Relaxed crystal structures

LaGe (Cmcm), relaxed in r2SCAN+rVV10:
{"group": "Cmcm", "cell": {"a": 4.571, "b": 13.777, "c": 6.751}, "sites": [["La", "4c", 0, 0.0474, 0.25], ["La", "4c", 0, 0.7736, 0.25], ["Ge", "8f", 0, 0.4011, 0.0564]]}

LaGe (Pnma), relaxed in r2SCAN+rVV10:
{"group": "Pnma", "cell": {"a": 8.469, "b": 4.126, "c": 6.102}, "sites": [["La", "4c", 0.1809, 0.25, 0.6165], ["Ge", "4c", 0.036, 0.25, 0.1297]]}

LaNi (Cmcm), relaxed in r2SCAN+rVV10:
{"group": "Cmcm", "cell": {"a": 3.798, "b": 10.882, "c": 4.309}, "sites": [["La", "4c", 0, 0.1336, 0.25], ["Ni", "4c", 0, 0.4259, 0.25]]}
